Relaxed surfaces of Sc6Nb5HfO24 (P-1)

Miller indices refer to the conventional cell with roughly a = 15.0 Å, b = 7.7 Å, c = 9.1 Å, alpha = 95.0°, beta = 82.3°, gamma = 125.5°. A slab's termination, or an adsorbate's site, needn't be the most stable one. Unless it was free, the lattice is the bulk crystal's, which may come from another functional.

A (2-11) slab with H added as an adsorbate (1 H, 4 Hf, 20 Nb, 96 O and 24 Sc atoms, net moment 3 μB), relaxed in r2SCAN with the first 48 atoms held:
145
Lattice="11.4278 0 0 5.0378 12.9854 0 0 0 25.234" pbc="T T F"
O 3.924 3.11 6.224
O 6.282 9.375 6.246
O 10.612 0.969 6.319
O 7.765 2.405 6.309
O 12.399 4.504 6.32
O 5.558 6.522 6.315
O 13.191 7.394 6.311
O 10.271 8.85 6.322
O 14.946 10.951 6.312
O 11.007 11.822 6.275
O 8.601 5.31 6.365
O 7.865 12.897 6.386
Sc 6.901 0.618 6.869
Sc 11.509 2.748 6.897
Sc 14.041 9.155 6.894
Sc 4.692 4.746 6.973
Sc 9.442 7.105 7.016
Sc 7.051 10.991 7.138
Nb 15.275 12.454 7.345
Nb 8.154 3.849 7.403
Nb 12.8 5.948 7.402
Nb 5.956 7.944 7.382
Nb 10.661 10.356 7.35
Hf 3.506 1.68 7.456
O 5.449 1.31 7.948
O 1.512 1.889 7.907
O 4.103 8.418 7.946
O 12.547 9.967 7.863
O 8.787 10.56 7.917
O 5.748 12.228 7.906
O 13.402 12.762 7.856
O 10.03 3.444 7.976
O 6.291 4.149 7.977
O 3.226 5.622 7.987
O 10.936 6.271 7.976
O 7.843 7.769 7.955
O 6.495 9.688 8.958
O 10.609 0.768 9.122
O 7.704 2.432 9.119
O 3.93 3.052 9.058
O 12.352 4.552 9.122
O 8.608 5.194 9.126
O 13.234 7.35 9.118
O 10.192 8.826 9.083
O 15.007 11.173 9.081
O 10.979 11.605 9.081
O 3.06 0.261 9.182
O 5.562 6.759 9.151
Hf 12.943 11.367 9.539
Nb 1.221 0.535 9.577
Nb 5.848 2.7 9.593
Nb 10.475 4.885 9.626
Nb 3.666 7.042 9.619
Nb 8.36 9.199 9.574
Sc 2.421 3.812 10.3
Sc 11.737 8.138 10.315
Sc 4.988 10.28 10.304
Sc 9.615 12.422 10.323
Sc 9.127 1.65 10.385
Sc 7.097 5.925 10.35
O 5.597 1.235 10.727
O 1.327 2.039 10.682
O 8.103 7.747 10.721
O 3.893 8.54 10.719
O 8.505 10.677 10.731
O 6.04 12.058 10.728
O 13.158 12.908 10.746
O 10.275 3.405 10.764
O 5.969 4.174 10.757
O 3.485 5.561 10.772
O 10.664 6.356 10.76
O 12.823 9.801 10.752
O 10.485 0.941 12.005
O 7.962 2.246 11.981
O 3.65 3.095 12.003
O 12.607 4.484 11.995
O 8.292 5.364 11.979
O 5.792 6.62 12.015
O 13.006 7.42 12.007
O 10.448 8.808 11.971
O 6.201 9.595 11.965
O 15.151 10.984 11.979
O 10.837 11.756 11.967
O 3.32 0.137 12.057
Sc 6.962 0.516 12.339
Sc 11.497 2.742 12.409
Sc 4.703 4.872 12.439
Sc 9.372 7.027 12.417
Sc 14.017 9.237 12.382
Sc 7.263 11.349 12.431
Nb 12.754 5.962 13.15
Nb 6.01 8.115 13.119
Nb 10.636 10.278 13.104
Nb 15.28 12.462 13.141
Nb 3.424 1.64 13.162
Hf 8.163 3.792 13.182
O 5.474 1.396 13.615
O 1.594 1.936 13.575
O 6.116 3.993 13.649
O 10.915 6.335 13.645
O 7.871 7.802 13.627
O 4.118 8.394 13.586
O 12.504 9.97 13.604
O 8.759 10.604 13.606
O 13.419 12.731 13.616
O 10.131 3.551 13.651
O 5.766 12.125 13.667
O 3.186 5.48 13.758
O 11.087 11.729 14.748
O 3.142 0.296 14.831
O 10.631 0.854 14.782
O 3.948 2.944 14.816
O 12.323 4.614 14.798
O 5.572 6.733 14.788
O 13.263 7.392 14.771
O 10.175 8.895 14.756
O 6.453 9.542 14.754
O 14.827 11.006 14.758
O 7.713 2.409 14.874
O 8.573 5.191 14.87
Hf 1.152 0.504 15.291
Nb 3.715 7.181 15.348
Nb 8.312 9.225 15.331
Nb 12.963 11.315 15.322
Nb 5.842 2.734 15.387
Nb 10.451 4.814 15.368
Sc 2.595 4.103 15.603
Sc 11.671 8.062 15.711
Sc 9.173 1.553 15.842
Sc 7.079 6.02 15.827
Sc 4.983 10.396 15.778
Sc 9.615 12.431 15.835
O 5.469 1.227 16.411
O 1.541 2.312 16.41
O 6.183 4.227 16.428
O 10.848 6.31 16.405
O 7.925 7.778 16.426
O 4.115 8.603 16.418
O 12.511 9.857 16.363
O 8.72 10.671 16.408
O 13.351 12.76 16.418
O 10.151 3.328 16.455
O 3.363 5.736 16.468
O 5.758 12.043 16.505
H 12.154 2.621 16.836

A (2-11) slab (4 Hf, 20 Nb, 96 O and 24 Sc atoms, net moment 4 μB), relaxed in r2SCAN with the first 48 atoms held:
144
Lattice="11.4278 0 0 5.0378 12.9854 0 0 0 25.234" pbc="T T F"
O 3.924 3.11 6.224
O 6.282 9.375 6.246
O 10.612 0.969 6.319
O 7.765 2.405 6.309
O 12.399 4.504 6.32
O 5.558 6.522 6.315
O 13.191 7.394 6.311
O 10.271 8.85 6.322
O 14.946 10.951 6.312
O 11.007 11.822 6.275
O 8.601 5.31 6.365
O 7.865 12.897 6.386
Sc 6.901 0.618 6.869
Sc 11.509 2.748 6.897
Sc 14.041 9.155 6.894
Sc 4.692 4.746 6.973
Sc 9.442 7.105 7.016
Sc 7.051 10.991 7.138
Nb 15.275 12.454 7.345
Nb 8.154 3.849 7.403
Nb 12.8 5.948 7.402
Nb 5.956 7.944 7.382
Nb 10.661 10.356 7.35
Hf 3.506 1.68 7.456
O 5.449 1.31 7.948
O 1.512 1.889 7.907
O 4.103 8.418 7.946
O 12.547 9.967 7.863
O 8.787 10.56 7.917
O 5.748 12.228 7.906
O 13.402 12.762 7.856
O 10.03 3.444 7.976
O 6.291 4.149 7.977
O 3.226 5.622 7.987
O 10.936 6.271 7.976
O 7.843 7.769 7.955
O 6.495 9.688 8.958
O 10.609 0.768 9.122
O 7.704 2.432 9.119
O 3.93 3.052 9.058
O 12.352 4.552 9.122
O 8.608 5.194 9.126
O 13.234 7.35 9.118
O 10.192 8.826 9.083
O 15.007 11.173 9.081
O 10.979 11.605 9.081
O 3.06 0.261 9.182
O 5.562 6.759 9.151
Hf 12.943 11.367 9.54
Nb 1.222 0.535 9.577
Nb 5.848 2.7 9.592
Nb 10.475 4.885 9.624
Nb 3.667 7.043 9.619
Nb 8.36 9.198 9.574
Sc 2.421 3.814 10.3
Sc 11.736 8.138 10.315
Sc 4.99 10.282 10.303
Sc 9.615 12.42 10.323
Sc 9.126 1.651 10.386
Sc 7.097 5.924 10.351
O 5.595 1.235 10.725
O 1.326 2.042 10.677
O 8.104 7.745 10.721
O 3.894 8.541 10.718
O 8.505 10.674 10.732
O 6.041 12.06 10.731
O 13.156 12.909 10.745
O 10.276 3.405 10.762
O 5.968 4.174 10.757
O 3.486 5.563 10.775
O 10.665 6.355 10.761
O 12.823 9.799 10.751
O 10.483 0.94 12.01
O 7.963 2.248 11.983
O 3.648 3.097 12.003
O 12.611 4.486 12.001
O 8.292 5.362 11.979
O 5.793 6.619 12.017
O 13.012 7.417 12.012
O 10.449 8.805 11.971
O 6.202 9.596 11.961
O 15.149 10.987 11.976
O 10.839 11.755 11.966
O 3.322 0.133 12.058
Sc 6.958 0.52 12.336
Sc 11.494 2.745 12.406
Sc 4.705 4.871 12.437
Sc 9.377 7.022 12.418
Sc 14.017 9.238 12.381
Sc 7.264 11.346 12.432
Nb 6.019 8.115 13.118
Nb 10.638 10.277 13.105
Nb 15.268 12.461 13.142
Nb 3.415 1.641 13.158
Hf 8.164 3.793 13.189
Nb 12.756 5.963 13.158
O 1.583 1.914 13.55
O 5.47 1.396 13.611
O 10.134 3.558 13.649
O 7.88 7.81 13.617
O 4.123 8.404 13.584
O 12.505 9.97 13.603
O 8.762 10.61 13.609
O 13.411 12.728 13.612
O 6.113 3.988 13.651
O 10.926 6.339 13.651
O 5.757 12.108 13.679
O 3.192 5.472 13.777
O 6.461 9.541 14.749
O 3.135 0.291 14.83
O 10.625 0.863 14.79
O 3.943 2.936 14.817
O 12.327 4.598 14.814
O 5.583 6.75 14.791
O 13.271 7.392 14.777
O 10.177 8.893 14.754
O 14.822 11.012 14.757
O 11.082 11.722 14.752
O 7.715 2.401 14.877
O 8.57 5.195 14.867
Hf 1.139 0.494 15.282
Nb 8.315 9.218 15.332
Nb 12.957 11.311 15.327
Nb 5.844 2.723 15.386
Nb 10.452 4.8 15.381
Nb 3.729 7.219 15.353
Sc 2.637 4.171 15.589
Sc 11.667 8.05 15.713
Sc 7.077 6.009 15.836
Sc 4.992 10.414 15.762
Sc 9.608 12.421 15.837
Sc 9.171 1.555 15.867
O 1.816 2.265 16.344
O 5.467 1.216 16.406
O 6.173 4.217 16.427
O 10.842 6.308 16.409
O 7.927 7.771 16.422
O 4.125 8.64 16.422
O 12.508 9.849 16.362
O 8.718 10.663 16.412
O 13.343 12.753 16.424
O 10.105 3.336 16.457
O 3.404 5.785 16.487
O 5.761 12.048 16.514
